Relaxed surfaces of SmS (Fm-3m)

Miller indices refer to the conventional cell with roughly a = 5.6 Å. A slab's termination, or an adsorbate's site, needn't be the most stable one. Unless it was free, the lattice is the bulk crystal's, which may come from another functional.

A (100) slab (6 S and 6 Sm atoms), relaxed in r2SCAN:
12
Lattice="4.0004 0 0 0 4.0004 0 0 0 29.6035" pbc="T T F"
S 2 2 7.576
Sm 0 0 7.922
Sm 2 2 10.538
S 0 0 10.583
Sm 0 0 13.323
S 2 2 13.42
S 0 0 16.183
Sm 2 2 16.281
S 2 2 19.021
Sm 0 0 19.065
Sm 2 2 21.682
S 0 0 22.027
